Relaxed surfaces of ThTi2O6 (C2/m)

Miller indices refer to the conventional cell with roughly a = 9.9 Å, b = 3.8 Å, c = 7.1 Å, beta = 119.2°. A slab's termination, or an adsorbate's site, needn't be the most stable one. Unless it was free, the lattice is the bulk crystal's, which may come from another functional.

A (20-1) slab (18 O, 3 Th and 6 Ti atoms), relaxed in r2SCAN:
27
Lattice="3.8225 0 0 1.9112 6.3414 0 0 0 28.6326" pbc="T T F"
O 3.822 4.074 7.818
O 1.911 1.28 8.308
Ti 3.822 5.662 8.549
O 1.911 5.921 8.875
Th 3.822 2.218 9.259
O 1.911 3.265 10.274
O 3.822 5.14 10.377
Ti 1.911 5.065 10.786
O 3.822 0.796 11.226
O 1.911 5.033 12.594
Ti 3.822 0.742 13.064
O 3.822 2.585 13.34
O 1.911 0.755 13.576
Th 1.911 3.497 14.316
O 1.911 6.239 15.057
O 3.822 4.409 15.292
Ti 3.822 6.252 15.569
O 1.911 1.962 16.038
O 3.822 6.198 17.407
Ti 1.911 1.929 17.847
O 3.822 1.854 18.256
O 1.911 3.729 18.358
Th 3.822 4.776 19.374
O 1.911 1.073 19.758
Ti 3.822 1.332 20.084
O 1.911 5.714 20.324
O 3.822 2.92 20.814

A (110) slab (18 O, 3 Th and 6 Ti atoms), relaxed in r2SCAN:
27
Lattice="5.2837 0 0 -2.0904 6.2846 0 0 0 25.0107" pbc="T T F"
O -1.841 5.813 7.746
O 2.809 2.975 8.145
Ti -1.166 4.387 8.575
O -0.052 2.584 8.913
O 0.627 4.991 8.919
Th 3.957 0.661 8.995
Ti 1.573 3.22 9.503
O 3.119 4.64 10.07
O 2.144 1.564 10.215
O 4.309 0.475 11.254
O 1.265 3.717 11.535
Ti 2.807 5.113 11.99
Th 2.518 1.405 12.505
O 3.748 3.375 12.531
O -0.801 5.72 12.48
Ti 0.139 3.982 13.02
O 1.682 5.378 13.476
O 0.728 2.335 13.757
O 2.893 1.246 14.796
O -0.173 4.455 14.941
Ti 1.373 5.875 15.508
Th 1.079 2.149 16.016
O 5.088 0.226 16.098
O 2.319 4.104 16.092
Ti -1.172 4.708 16.436
O 0.137 6.12 16.866
O -0.497 3.282 17.265

A (010) slab (36 O, 6 Th and 12 Ti atoms), relaxed in r2SCAN:
54
Lattice="7.0494 0 0 2.2624 8.6107 0 0 0 25.1762" pbc="T T F"
O 4.768 0.305 7.638
O 4.544 8.305 7.638
O 4.174 2.958 7.664
O 5.138 5.653 7.664
O 1.364 2.125 7.917
O 7.948 6.486 7.917
Th 0 0 8.011
Ti 3.262 1.49 7.988
Ti 6.05 7.121 7.988
Th 4.656 4.305 9.43
Ti 1.143 2.758 9.676
O 6.97 4.156 9.655
O 2.342 4.454 9.655
Ti 8.169 5.853 9.676
O 6.902 1.329 9.804
O 3.058 1.73 9.776
O 6.254 6.88 9.776
O 2.41 7.282 9.804
O 4.577 2.978 11.486
O 4.734 5.633 11.486
O 1.466 2.338 11.63
O 7.846 6.272 11.63
O 4.744 0.22 11.75
Ti 3.45 1.518 11.704
Ti 5.862 7.093 11.704
O 4.568 8.391 11.75
Th 0 0 11.787
O 6.961 4.086 13.426
Th 4.656 4.305 13.389
O 2.351 4.525 13.426
O 3.19 1.967 13.546
Ti 1.206 2.787 13.472
Ti 8.106 5.823 13.472
O 6.122 6.644 13.546
O 7.128 1.327 13.69
O 2.184 7.283 13.69
O 1.598 2.575 15.4
O 4.804 2.976 15.372
O 4.508 5.634 15.372
O 7.714 6.036 15.4
O 4.736 0.149 15.521
Ti 3.513 1.547 15.5
Ti 5.799 7.063 15.5
O 4.576 8.462 15.521
Th 0 0 15.746
Ti 1.394 2.816 17.188
Th 4.656 4.305 17.165
Ti 7.918 5.795 17.188
O 3.292 2.18 17.259
O 6.02 6.43 17.259
O 0.482 1.348 17.512
O 6.937 4 17.538
O 2.375 4.611 17.538
O 8.83 7.263 17.512
